Relaxed structures from a DFT study of Cu on Si's site at the Si core of the basal 90° Shockley partial in SiC (P63mc)

They can include metastable forms and reference structures, such as a clean host or a free molecule. Learned potentials proposed many of the starting structures, and made any amorphous part.

The defect in the dipole's cell (C448CuSi447, charge +1), relaxed in r2SCAN:
896
Lattice="19.5527 -20.1928 -1.5565 17.7566 20.1928 1.5522 0 0 12.3107" pbc="T T T"
C 8.888 -5.501 -0.064
C 17.57 -17.965 -0.011
Si 19.366 -17.341 -0.007
C 19.45 -15.449 -0.009
Si 15.937 -14.792 -0.008
Si 21.24 -14.824 -0.011
C 15.968 -12.904 -0.01
C 21.28 -12.922 -0.013
Si 14.205 -12.27 -0.012
Si 19.51 -12.287 -0.012
Si 24.851 -12.313 -0.02
C 14.204 -10.399 -0.014
C 19.519 -10.396 -0.012
C 24.864 -10.401 -0.014
Si 12.429 -9.785 -0.016
Si 17.742 -9.764 -0.012
Si 23.083 -9.758 -0.012
Si 28.432 -9.767 -0.016
C 12.412 -7.913 -0.021
C 17.721 -7.872 -0.012
C 23.076 -7.846 -0.01
C 28.441 -7.837 -0.009
Si 8.882 -7.349 -0.037
Si 14.171 -7.279 -0.014
Si 19.49 -7.241 -0.011
Si 24.858 -7.203 -0.009
Si 30.234 -7.216 -0.013
C 14.131 -5.403 -0.01
C 19.438 -5.351 -0.009
C 24.832 -5.29 -0.005
C 30.261 -5.3 -0.014
Si 10.644 -4.884 -0.02
Si 5.406 -4.811 -0.022
Si 15.876 -4.747 -0.008
Si 21.203 -4.708 -0.011
Si 32.081 -4.699 -0.006
Si 26.622 -4.627 0.028
C 10.653 -3.054 -0.01
C 5.487 -2.924 -0.019
C 15.777 -2.856 -0.001
C 21.092 -2.812 -0.015
C 32.162 -2.79 -0.006
Si 13.991 -2.253 0.002
Si 3.786 -2.237 0.012
Si 19.271 -2.199 -0.009
Si 24.667 -2.119 0.006
Si 30.377 -2.141 -0.01
C 13.79 -0.365 0.026
C 19.067 -0.313 -0.008
C 35.994 -0.303 -0.003
C 26.581 -2.69 0.084
C 4.049 -0.345 0.073
Si 5.929 0.243 0.124
Si 11.993 0.229 0.07
Si 27.205 0.55 0.442
Si 9.406 0.205 1.202
C 8.07 -3.026 1.362
Si 25.093 0.541 1.42
C 8.968 2.095 1.413
C 20.224 -17.98 1.536
Si 22.036 -17.362 1.538
C 22.115 -15.467 1.53
C 16.804 -15.431 1.529
Si 23.917 -14.852 1.522
Si 18.583 -14.806 1.529
C 13.325 -12.877 1.528
C 18.621 -12.911 1.527
C 23.951 -12.941 1.521
Si 16.856 -12.278 1.527
Si 22.177 -12.297 1.525
C 11.549 -10.404 1.524
C 16.859 -10.396 1.526
C 22.189 -10.396 1.526
C 27.538 -10.412 1.522
Si 9.772 -9.8 1.52
Si 15.084 -9.772 1.525
Si 20.407 -9.762 1.527
Si 25.759 -9.759 1.525
C 9.764 -7.938 1.509
C 15.063 -7.89 1.524
C 20.391 -7.862 1.528
C 25.761 -7.836 1.529
Si 11.529 -7.321 1.524
Si 16.825 -7.255 1.527
Si 22.167 -7.227 1.528
Si 27.548 -7.197 1.534
C 6.254 -5.453 1.515
C 11.509 -5.461 1.528
C 16.774 -5.369 1.53
C 22.121 -5.331 1.529
C 27.557 -5.275 1.546
Si 8.028 -4.874 1.456
Si 13.242 -4.784 1.528
Si 18.528 -4.725 1.53
Si 23.894 -4.679 1.529
Si 29.383 -4.668 1.538
C 2.883 -2.87 1.542
C 13.169 -2.894 1.54
C 18.418 -2.832 1.532
C 23.784 -2.781 1.525
C 29.455 -2.768 1.545
Si 6.37 -2.357 1.526
Si 11.396 -2.309 1.525
Si 16.614 -2.216 1.539
Si 21.946 -2.176 1.525
Si 33.115 -2.181 1.538
C 21.713 -0.292 1.513
C 33.35 -0.284 1.517
Si 19.907 0.329 1.53
Si 35.158 0.337 1.533
C 14.387 2.178 1.548
C 19.733 2.22 1.536
C 24.91 2.393 1.548
Si 5.179 2.796 1.545
Si 10.754 2.757 1.515
Si 16.159 2.821 1.543
Si 21.474 2.866 1.531
C 5.245 4.696 1.536
C 10.688 4.659 1.53
C 16.071 4.712 1.54
C 21.4 4.75 1.538
C 31.919 4.782 1.546
Si 7.055 5.306 1.508
Si 12.47 5.314 1.538
Si 17.841 5.355 1.539
Si 23.147 5.409 1.542
Si 28.423 5.469 1.547
C 7.075 7.228 1.526
C 12.444 7.225 1.54
C 17.8 7.25 1.54
C 23.119 7.286 1.541
C 28.425 7.329 1.54
Si 10.654 7.851 1.537
Si 16.013 7.869 1.541
Si 21.341 7.89 1.54
Si 26.65 7.924 1.542
C 10.657 9.77 1.542
C 16.006 9.765 1.543
C 21.328 9.767 1.54
C 26.643 9.782 1.534
Si 14.228 10.4 1.544
Si 19.557 10.397 1.542
Si 24.866 10.388 1.537
C 14.249 12.309 1.547
C 19.57 12.288 1.544
C 24.865 12.254 1.533
Si 16.038 12.929 1.547
Si 21.345 12.901 1.541
C 21.386 14.782 1.543
Si 27.664 -2.102 1.609
C 11.157 -0.42 1.592
C 1.335 -0.317 1.554
C 16.402 -0.33 1.556
Si 3.146 0.303 1.569
Si 14.576 0.285 1.582
Si 29.935 0.396 1.563
C 3.347 2.194 1.552
C 30.084 2.288 1.564
Si 31.856 2.9 1.553
Si 26.654 3.01 1.596
C 26.662 4.86 1.568
C 16.091 14.825 1.551
Si 17.888 15.45 1.551
C 17.996 17.347 1.557
Si 16.248 17.993 1.556
C 6.741 -0.522 1.759
C 28.186 -0.249 1.772
C 8.275 -0.525 2.471
Si 8.807 -2.356 2.905
Si 8.881 -7.336 3.043
C 8.877 -5.476 3.019
Si 10.617 -4.828 3.048
Si 24.679 -2.124 3.037
C 24.388 -0.241 2.99
C 30.818 -0.248 3.047
Si 22.552 0.361 3.039
Si 7.94 2.718 2.972
C 7.952 4.641 3.026
C 17.569 -17.964 3.071
Si 19.363 -17.34 3.073
C 19.448 -15.448 3.069
Si 15.95 -14.776 3.068
Si 21.239 -14.823 3.067
C 15.976 -12.894 3.067
C 21.279 -12.921 3.065
Si 14.209 -12.27 3.067
Si 19.51 -12.287 3.067
Si 24.853 -12.315 3.058
C 14.206 -10.4 3.065
C 19.519 -10.396 3.067
C 24.865 -10.402 3.063
Si 12.432 -9.789 3.062
Si 17.741 -9.765 3.066
Si 23.083 -9.759 3.065
Si 28.432 -9.766 3.064
C 12.418 -7.922 3.058
C 17.72 -7.873 3.067
C 23.075 -7.847 3.067
C 28.441 -7.836 3.073
Si 14.173 -7.28 3.062
Si 19.489 -7.241 3.067
Si 24.857 -7.205 3.067
Si 30.233 -7.213 3.078
C 14.134 -5.404 3.063
C 19.437 -5.351 3.069
C 24.83 -5.293 3.066
C 30.26 -5.293 3.089
Si 5.407 -4.816 3.065
Si 15.876 -4.745 3.069
Si 21.201 -4.709 3.067
Si 32.085 -4.702 3.079
Si 26.618 -4.631 3.07
C 5.492 -2.938 3.073
C 10.574 -2.934 3.055
C 15.774 -2.851 3.076
C 21.088 -2.813 3.066
C 32.177 -2.803 3.087
C 26.568 -2.698 3.068
Si 3.78 -2.247 3.082
Si 13.982 -2.246 3.084
Si 19.27 -2.199 3.071
Si 30.409 -2.117 3.083
C 13.705 -0.365 3.139
C 3.965 -0.349 3.113
C 19.066 -0.314 3.07
C 35.991 -0.302 3.084
Si 5.762 0.24 3.148
Si 0.498 0.322 3.098
Si 17.258 0.312 3.084
Si 32.563 0.364 3.072
C 6.064 2.131 3.068
C 11.665 2.12 3.086
C 17.078 2.204 3.08
C 22.354 2.247 3.076
C 32.709 2.257 3.082
C 27.529 2.385 3.133
Si 13.457 2.782 3.088
Si 18.831 2.843 3.075
Si 24.063 2.94 3.089
Si 34.485 2.874 3.081
Si 29.278 3.01 3.092
C 13.379 4.68 3.079
C 18.745 4.73 3.077
C 24.029 4.808 3.093
C 29.299 4.858 3.08
Si 9.758 5.277 3.064
Si 15.159 5.334 3.08
Si 20.502 5.375 3.077
Si 31.07 5.445 3.083
Si 25.777 5.462 3.095
C 9.757 7.206 3.075
C 15.123 7.238 3.081
C 20.465 7.263 3.079
C 25.767 7.323 3.084
Si 7.976 7.859 3.069
Si 13.334 7.858 3.081
Si 18.683 7.879 3.079
Si 23.991 7.911 3.081
Si 29.31 7.928 3.079
C 13.332 9.765 3.083
C 18.671 9.766 3.081
C 23.981 9.775 3.077
Si 11.553 10.414 3.082
Si 16.897 10.399 3.082
Si 22.209 10.394 3.079
C 11.568 12.338 3.088
C 16.916 12.298 3.085
C 22.215 12.273 3.079
Si 13.365 12.946 3.087
Si 18.697 12.918 3.084
Si 23.988 12.872 3.072
C 13.409 14.849 3.09
C 18.749 14.809 3.088
Si 20.536 15.428 3.085
Si 15.22 15.464 3.091
C 15.323 17.365 3.095
Si 18.906 17.979 3.097
Si 11.823 0.22 3.186
Si 27.874 0.576 3.43
Si 8.338 0.214 4.293
C 8.055 -3.005 4.495
Si 29.971 0.551 4.501
C 8.795 2.081 4.503
C 20.22 -17.978 4.613
Si 22.031 -17.36 4.614
C 22.114 -15.465 4.605
C 16.801 -15.433 4.608
Si 23.916 -14.851 4.598
Si 18.582 -14.808 4.608
C 13.322 -12.882 4.605
C 18.621 -12.912 4.606
C 23.95 -12.94 4.597
Si 16.856 -12.278 4.607
Si 22.176 -12.297 4.603
C 11.549 -10.405 4.601
C 16.859 -10.395 4.606
C 22.189 -10.396 4.604
C 27.537 -10.413 4.6
Si 9.772 -9.802 4.596
Si 15.084 -9.771 4.604
Si 20.408 -9.762 4.605
Si 25.759 -9.759 4.602
C 9.765 -7.941 4.582
C 15.062 -7.888 4.603
C 20.392 -7.86 4.606
C 25.759 -7.834 4.607
Si 11.528 -7.318 4.588
Si 16.824 -7.254 4.606
Si 22.169 -7.226 4.606
Si 27.542 -7.187 4.611
C 6.255 -5.46 4.597
C 11.507 -5.455 4.581
C 16.774 -5.369 4.608
C 22.126 -5.326 4.606
C 27.532 -5.251 4.621
Si 8.019 -4.865 4.555
Si 13.249 -4.795 4.602
Si 18.528 -4.725 4.608
Si 23.902 -4.675 4.604
Si 29.334 -4.611 4.612
C 2.885 -2.864 4.623
C 13.183 -2.916 4.612
C 18.418 -2.832 4.611
C 23.811 -2.767 4.596
C 29.328 -2.627 4.612
Si 11.415 -2.363 4.625
Si 6.374 -2.298 4.609
Si 16.616 -2.216 4.615
Si 21.955 -2.176 4.601
Si 33.123 -2.176 4.618
C 1.347 -0.316 4.648
C 16.416 -0.33 4.622
C 21.717 -0.292 4.585
C 33.354 -0.282 4.625
Si 14.601 0.287 4.639
Si 19.904 0.33 4.605
Si 35.153 0.339 4.627
Si 25.099 0.396 4.564
C 3.361 2.188 4.637
C 14.403 2.18 4.622
C 19.727 2.22 4.616
C 24.959 2.291 4.614
C 30.144 2.4 4.618
Si 10.684 2.684 4.598
Si 5.198 2.781 4.629
Si 16.167 2.824 4.619
Si 21.465 2.868 4.612
Si 31.895 2.945 4.619
Si 26.662 3.002 4.639
C 10.655 4.618 4.61
C 5.252 4.686 4.616
C 16.076 4.713 4.618
C 21.396 4.751 4.617
C 31.94 4.814 4.619
C 26.659 4.852 4.632
Si 7.061 5.292 4.588
Si 12.453 5.294 4.615
Si 17.843 5.356 4.617
Si 23.139 5.42 4.622
Si 28.423 5.463 4.624
C 7.078 7.22 4.604
C 12.436 7.214 4.617
C 17.801 7.251 4.618
C 23.115 7.293 4.621
C 28.425 7.326 4.619
Si 10.652 7.851 4.614
Si 16.015 7.869 4.619
Si 21.339 7.893 4.619
Si 26.65 7.926 4.62
C 10.657 9.77 4.619
C 16.007 9.765 4.621
C 21.326 9.769 4.618
C 26.643 9.782 4.612
Si 14.229 10.402 4.622
Si 19.555 10.398 4.62
Si 24.867 10.391 4.614
C 14.249 12.31 4.625
C 19.569 12.288 4.622
C 24.866 12.259 4.61
Si 16.039 12.929 4.625
Si 21.344 12.9 4.62
C 16.092 14.825 4.629
C 21.385 14.781 4.622
Si 17.889 15.451 4.629
C 17.998 17.35 4.636
Si 16.248 17.993 4.636
Si 27.373 -2.078 4.654
C 6.591 -0.402 4.689
C 26.85 -0.243 4.71
Si 3.172 0.298 4.671
C 11.027 -0.533 4.835
C 9.483 -0.553 5.512
Si 8.974 -2.385 5.969
C 19.447 -15.45 6.148
Si 15.937 -14.791 6.144
Si 21.239 -14.825 6.146
C 15.968 -12.903 6.144
C 21.28 -12.922 6.143
Si 14.206 -12.27 6.143
Si 19.51 -12.288 6.145
Si 24.851 -12.313 6.136
C 14.204 -10.398 6.142
C 19.519 -10.396 6.144
C 24.863 -10.401 6.141
Si 12.429 -9.785 6.14
Si 17.742 -9.764 6.145
Si 23.082 -9.759 6.143
Si 28.431 -9.765 6.14
C 12.412 -7.913 6.135
C 17.721 -7.872 6.145
C 23.074 -7.848 6.145
C 28.44 -7.833 6.146
Si 8.882 -7.349 6.119
Si 14.171 -7.279 6.142
Si 19.49 -7.241 6.145
Si 24.855 -7.205 6.146
Si 30.231 -7.209 6.141
C 8.889 -5.501 6.091
C 14.131 -5.403 6.145
C 19.439 -5.35 6.147
C 24.826 -5.292 6.15
C 30.254 -5.285 6.139
Si 10.644 -4.884 6.135
Si 5.406 -4.81 6.134
Si 15.876 -4.747 6.148
Si 21.203 -4.708 6.146
Si 32.075 -4.69 6.147
C 10.653 -3.054 6.145
C 5.487 -2.924 6.137
C 21.094 -2.81 6.145
C 32.15 -2.782 6.144
Si 19.271 -2.199 6.149
Si 30.365 -2.103 6.136
C 24.287 -0.261 6.109
C 30.638 -0.209 6.106
Si 22.509 0.359 6.137
Si 32.485 0.378 6.137
C 11.692 2.121 6.141
C 22.358 2.248 6.149
Si 7.952 2.722 6.091
Si 24.075 2.934 6.139
C 7.956 4.644 6.126
Si 9.759 5.28 6.144
Si 7.976 7.859 6.146
C 17.562 -17.965 6.15
Si 19.361 -17.342 6.152
Si 26.612 -4.633 6.177
C 15.777 -2.855 6.154
C 26.55 -2.701 6.222
Si 13.991 -2.253 6.157
Si 3.786 -2.237 6.168
Si 24.651 -2.134 6.161
C 13.79 -0.365 6.181
C 4.048 -0.345 6.229
C 19.07 -0.312 6.154
C 35.988 -0.302 6.167
Si 11.993 0.229 6.226
Si 0.487 0.323 6.177
Si 17.25 0.312 6.166
C 6.095 2.14 6.185
C 17.075 2.204 6.162
C 32.694 2.26 6.159
C 27.517 2.381 6.174
Si 13.469 2.794 6.152
Si 18.831 2.841 6.158
Si 34.478 2.872 6.161
Si 29.274 2.975 6.157
C 13.384 4.687 6.155
C 18.745 4.728 6.157
C 24.033 4.801 6.153
C 29.293 4.836 6.162
Si 15.162 5.338 6.155
Si 20.502 5.374 6.157
Si 31.065 5.437 6.157
Si 25.779 5.459 6.165
C 9.758 7.208 6.152
C 15.125 7.239 6.157
C 20.465 7.262 6.158
C 25.768 7.321 6.159
Si 13.334 7.857 6.155
Si 18.683 7.879 6.158
Si 23.992 7.91 6.158
Si 29.31 7.928 6.157
C 13.333 9.764 6.159
C 18.672 9.765 6.159
C 23.982 9.775 6.154
Si 11.554 10.411 6.16
Si 16.897 10.399 6.16
Si 22.209 10.393 6.157
C 11.572 12.331 6.166
C 16.916 12.298 6.164
C 22.215 12.272 6.157
Si 13.367 12.946 6.167
Si 18.698 12.919 6.162
Si 23.989 12.869 6.152
C 13.413 14.847 6.172
C 18.749 14.81 6.166
Si 20.536 15.431 6.164
Si 15.221 15.464 6.17
C 15.327 17.364 6.175
Si 18.907 17.98 6.179
Si 5.929 0.243 6.279
Si 27.225 0.574 6.337
Si 9.406 0.205 7.356
C 8.07 -3.026 7.517
Si 8.028 -4.874 7.611
C 28.108 -0.263 7.641
Si 25.084 0.532 7.585
C 8.968 2.095 7.568
C 20.222 -17.981 7.692
Si 22.035 -17.363 7.694
C 22.114 -15.467 7.686
C 16.794 -15.434 7.685
Si 23.917 -14.853 7.678
Si 18.578 -14.808 7.685
C 13.325 -12.882 7.683
C 18.618 -12.913 7.683
C 23.95 -12.941 7.677
Si 16.853 -12.281 7.683
Si 22.176 -12.297 7.681
C 11.549 -10.407 7.679
C 16.858 -10.398 7.683
C 22.189 -10.396 7.682
C 27.538 -10.411 7.677
Si 9.772 -9.803 7.676
Si 15.084 -9.773 7.682
Si 20.408 -9.762 7.683
Si 25.759 -9.759 7.68
C 9.764 -7.94 7.664
C 15.063 -7.891 7.68
C 20.392 -7.862 7.684
C 25.76 -7.835 7.684
Si 11.529 -7.321 7.679
Si 16.824 -7.255 7.683
Si 22.167 -7.228 7.684
Si 27.546 -7.193 7.689
C 6.255 -5.454 7.67
C 11.509 -5.461 7.683
C 16.774 -5.37 7.686
C 22.122 -5.331 7.686
C 27.551 -5.268 7.699
Si 13.242 -4.784 7.683
Si 18.528 -4.726 7.686
Si 23.895 -4.68 7.689
Si 29.373 -4.658 7.691
C 2.882 -2.87 7.698
C 13.169 -2.894 7.695
C 18.418 -2.832 7.688
C 23.789 -2.78 7.692
C 29.433 -2.748 7.693
Si 6.37 -2.357 7.682
Si 11.396 -2.309 7.68
Si 16.614 -2.216 7.696
Si 21.949 -2.179 7.689
Si 33.097 -2.177 7.69
Si 27.625 -2.1 7.717
C 11.157 -0.42 7.747
C 1.335 -0.317 7.712
C 16.401 -0.331 7.712
C 21.723 -0.292 7.69
C 33.306 -0.279 7.689
Si 3.147 0.302 7.726
Si 14.575 0.285 7.737
Si 19.909 0.329 7.696
Si 35.136 0.339 7.698
Si 29.858 0.438 7.672
C 3.347 2.194 7.709
C 14.387 2.178 7.704
C 19.737 2.22 7.695
C 30.077 2.304 7.695
C 24.94 2.367 7.691
Si 5.179 2.796 7.701
Si 10.754 2.756 7.67
Si 16.158 2.821 7.7
Si 21.478 2.868 7.693
Si 31.851 2.905 7.693
Si 26.68 3.012 7.725
C 5.245 4.696 7.691
C 10.688 4.659 7.685
C 16.071 4.712 7.696
C 21.402 4.75 7.697
C 31.918 4.784 7.697
C 26.663 4.863 7.704
Si 7.054 5.306 7.664
Si 12.47 5.314 7.694
Si 17.84 5.355 7.696
Si 23.15 5.405 7.701
Si 28.427 5.466 7.7
C 7.075 7.228 7.682
C 12.444 7.225 7.695
C 17.799 7.25 7.696
C 23.121 7.283 7.698
C 28.427 7.327 7.696
Si 10.654 7.851 7.693
Si 16.013 7.869 7.697
Si 21.342 7.889 7.696
Si 26.651 7.922 7.698
C 10.657 9.77 7.697
C 16.006 9.765 7.699
C 21.329 9.766 7.696
C 26.644 9.78 7.69
Si 14.228 10.401 7.7
Si 19.557 10.397 7.698
Si 24.867 10.387 7.692
C 14.249 12.309 7.704
C 19.57 12.288 7.7
C 24.865 12.254 7.689
Si 16.038 12.929 7.704
Si 21.346 12.9 7.697
C 16.091 14.825 7.708
C 21.386 14.782 7.699
Si 17.888 15.45 7.707
C 17.995 17.348 7.715
Si 16.246 17.994 7.714
C 6.742 -0.522 7.914
C 8.275 -0.525 8.626
Si 8.807 -2.356 9.06
Si 7.941 2.718 9.127
C 17.559 -17.965 9.224
Si 19.359 -17.341 9.227
C 19.445 -15.45 9.224
Si 15.939 -14.788 9.225
Si 21.237 -14.823 9.222
C 15.969 -12.903 9.223
C 21.278 -12.922 9.22
Si 14.206 -12.273 9.223
Si 19.508 -12.288 9.222
Si 24.853 -12.315 9.213
C 14.205 -10.403 9.221
C 19.518 -10.396 9.222
C 24.865 -10.402 9.219
Si 12.431 -9.79 9.218
Si 17.741 -9.766 9.222
Si 23.084 -9.758 9.221
Si 28.431 -9.765 9.219
C 12.418 -7.923 9.213
C 17.72 -7.874 9.222
C 23.077 -7.845 9.222
C 28.44 -7.834 9.228
Si 8.882 -7.336 9.199
Si 14.173 -7.281 9.217
Si 19.489 -7.242 9.223
Si 24.86 -7.202 9.223
Si 30.232 -7.213 9.23
C 8.877 -5.477 9.174
C 14.134 -5.404 9.218
C 19.437 -5.352 9.225
C 24.837 -5.287 9.224
C 30.256 -5.293 9.239
Si 5.407 -4.816 9.22
Si 10.617 -4.829 9.203
Si 15.875 -4.745 9.225
Si 21.202 -4.71 9.224
Si 32.077 -4.697 9.232
Si 26.627 -4.62 9.233
C 5.492 -2.939 9.228
C 10.575 -2.934 9.211
C 15.773 -2.852 9.231
C 21.089 -2.816 9.225
C 32.155 -2.79 9.239
C 26.592 -2.671 9.238
Si 3.781 -2.247 9.237
Si 13.981 -2.247 9.239
Si 19.269 -2.2 9.228
Si 24.702 -2.129 9.206
Si 30.372 -2.135 9.242
C 19.062 -0.315 9.227
C 35.985 -0.302 9.238
C 24.471 -0.24 9.174
C 30.657 -0.236 9.222
Si 17.256 0.311 9.24
Si 22.579 0.364 9.213
Si 32.504 0.376 9.234
C 6.065 2.131 9.223
C 11.665 2.12 9.241
C 17.079 2.204 9.235
C 22.376 2.247 9.231
C 32.678 2.257 9.239
C 27.53 2.446 9.247
Si 13.456 2.782 9.244
Si 18.832 2.844 9.232
Si 34.47 2.872 9.238
Si 29.258 2.987 9.226
C 7.953 4.641 9.181
C 13.379 4.68 9.235
C 18.746 4.73 9.233
C 24.041 4.796 9.246
C 29.303 4.847 9.236
Si 9.758 5.277 9.22
Si 15.158 5.334 9.236
Si 20.503 5.375 9.234
Si 31.067 5.439 9.235
C 9.757 7.206 9.23
C 15.123 7.238 9.236
C 20.465 7.263 9.234
C 25.773 7.312 9.24
Si 7.976 7.859 9.224
Si 13.333 7.859 9.236
Si 18.683 7.879 9.235
Si 23.995 7.906 9.236
Si 29.311 7.924 9.236
C 13.331 9.766 9.238
C 18.672 9.766 9.236
C 23.984 9.771 9.232
Si 11.552 10.415 9.236
Si 16.898 10.399 9.238
Si 22.211 10.392 9.234
C 11.566 12.342 9.241
C 16.917 12.298 9.241
C 22.216 12.272 9.235
Si 13.363 12.95 9.241
Si 18.698 12.918 9.24
Si 23.989 12.871 9.228
C 18.75 14.809 9.244
C 13.404 14.855 9.244
Si 20.536 15.428 9.241
Si 15.215 15.468 9.245
C 15.311 17.37 9.25
C 13.704 -0.365 9.294
C 3.967 -0.35 9.268
Si 5.763 0.24 9.303
Si 11.823 0.22 9.342
Si 0.495 0.321 9.253
Si 24.093 2.927 9.254
Si 25.79 5.447 9.253
Si 18.905 17.979 9.253
Cu 27.745 0.474 9.436
Si 8.338 0.214 10.449
C 9.765 -7.941 10.737
Si 11.528 -7.319 10.743
C 11.507 -5.455 10.736
Si 8.019 -4.865 10.71
C 8.056 -3.005 10.651
C 21.72 -0.295 10.735
Si 29.969 0.529 10.745
C 8.795 2.081 10.658
Si 7.062 5.292 10.743
C 20.221 -17.979 10.764
Si 22.032 -17.36 10.767
C 22.114 -15.465 10.76
C 16.796 -15.436 10.763
Si 23.916 -14.851 10.752
Si 18.579 -14.809 10.764
C 13.321 -12.888 10.762
C 18.619 -12.914 10.762
C 23.95 -12.94 10.752
Si 16.854 -12.281 10.762
Si 22.176 -12.296 10.758
C 11.549 -10.407 10.756
C 16.858 -10.398 10.761
C 22.19 -10.395 10.759
C 27.537 -10.413 10.755
Si 9.773 -9.803 10.75
Si 15.084 -9.772 10.759
Si 20.408 -9.761 10.76
Si 25.759 -9.759 10.758
C 15.062 -7.889 10.758
C 20.393 -7.86 10.761
C 25.76 -7.834 10.762
Si 16.824 -7.255 10.761
Si 22.17 -7.225 10.761
Si 27.542 -7.187 10.767
C 6.255 -5.46 10.752
C 16.773 -5.37 10.763
C 22.129 -5.326 10.762
C 27.536 -5.251 10.78
Si 13.248 -4.796 10.757
Si 18.527 -4.726 10.764
Si 23.906 -4.672 10.762
Si 29.341 -4.628 10.773
C 2.885 -2.864 10.778
C 13.183 -2.916 10.767
C 18.416 -2.833 10.766
C 23.822 -2.767 10.754
C 29.349 -2.667 10.779
Si 11.415 -2.363 10.781
Si 6.374 -2.298 10.764
Si 16.614 -2.217 10.77
Si 21.961 -2.177 10.756
Si 33.114 -2.18 10.77
Si 27.444 -2.063 10.837
C 6.591 -0.402 10.844
C 1.35 -0.317 10.799
C 16.413 -0.331 10.777
C 33.326 -0.282 10.767
Si 3.174 0.298 10.824
Si 14.6 0.287 10.794
Si 19.907 0.328 10.756
Si 35.144 0.338 10.775
Si 25.232 0.411 10.755
C 3.361 2.188 10.792
C 14.403 2.18 10.777
C 19.733 2.22 10.768
C 24.981 2.288 10.783
C 30.079 2.351 10.786
Si 10.684 2.683 10.754
Si 5.199 2.781 10.784
Si 16.166 2.824 10.774
Si 21.474 2.867 10.768
Si 31.866 2.925 10.781
Si 26.692 2.958 10.81
C 10.655 4.618 10.765
C 5.252 4.686 10.771
C 16.075 4.714 10.773
C 21.4 4.751 10.77
C 26.671 4.831 10.795
C 31.92 4.794 10.778
Si 12.453 5.294 10.771
Si 17.842 5.357 10.772
Si 23.146 5.417 10.774
Si 28.428 5.45 10.782
C 7.078 7.22 10.759
C 12.436 7.214 10.773
C 17.801 7.251 10.773
C 23.117 7.29 10.773
C 28.428 7.317 10.776
Si 10.652 7.851 10.769
Si 16.014 7.87 10.774
Si 21.34 7.892 10.773
Si 26.653 7.919 10.776
C 10.657 9.771 10.774
C 16.006 9.765 10.776
C 21.327 9.768 10.773
C 26.644 9.777 10.768
Si 14.229 10.403 10.776
Si 19.556 10.397 10.775
Si 24.868 10.388 10.769
C 14.249 12.312 10.779
C 19.569 12.287 10.778
C 24.866 12.257 10.766
Si 16.038 12.93 10.779
Si 21.345 12.899 10.775
C 16.09 14.827 10.782
C 21.386 14.78 10.777
Si 17.888 15.451 10.783
C 17.994 17.351 10.79
Si 16.243 17.994 10.789
C 11.027 -0.533 10.991
C 27.083 -0.223 11.071
C 9.483 -0.553 11.668
Si 8.974 -2.385 12.125
C 24.301 -0.255 12.242
Si 7.952 2.722 12.246
C 30.633 -0.239 12.275
Si 0.49 0.323 12.325
Si 17.249 0.311 12.318
Si 22.531 0.354 12.272
Si 32.506 0.373 12.3
C 6.096 2.14 12.34
C 11.691 2.121 12.297
C 17.075 2.204 12.314
C 22.361 2.246 12.3
C 32.682 2.254 12.315
Si 13.468 2.794 12.307
Si 18.831 2.841 12.309
Si 24.076 2.938 12.303
Si 34.474 2.87 12.317
C 7.956 4.644 12.281
C 13.384 4.687 12.31
C 18.745 4.729 12.311
C 24.033 4.805 12.306
C 29.291 4.823 12.325
Si 9.759 5.28 12.299
Si 15.162 5.338 12.31
Si 20.503 5.374 12.31
Si 25.785 5.447 12.326
Si 31.058 5.429 12.32
C 9.758 7.209 12.307
C 15.125 7.239 12.312
C 20.465 7.262 12.312
C 25.771 7.313 12.315
Si 7.976 7.859 12.302
Si 13.334 7.857 12.31
Si 18.683 7.879 12.313
Si 23.994 7.906 12.312
Si 29.31 7.926 12.313
C 13.333 9.764 12.313
C 18.671 9.766 12.314
C 23.983 9.772 12.309
Si 11.554 10.41 12.314
Si 16.897 10.399 12.315
Si 22.21 10.392 12.312
C 11.572 12.329 12.318
C 16.916 12.299 12.318
C 22.216 12.271 12.312
Si 13.366 12.946 12.319
Si 18.698 12.919 12.317
Si 23.99 12.868 12.306
C 13.411 14.85 12.323
C 18.749 14.81 12.32
Si 20.536 15.431 12.319
Si 15.22 15.465 12.323
C 15.321 17.367 12.328
Si 18.907 17.98 12.332
C 27.508 2.366 12.395
Si 29.248 2.958 12.355
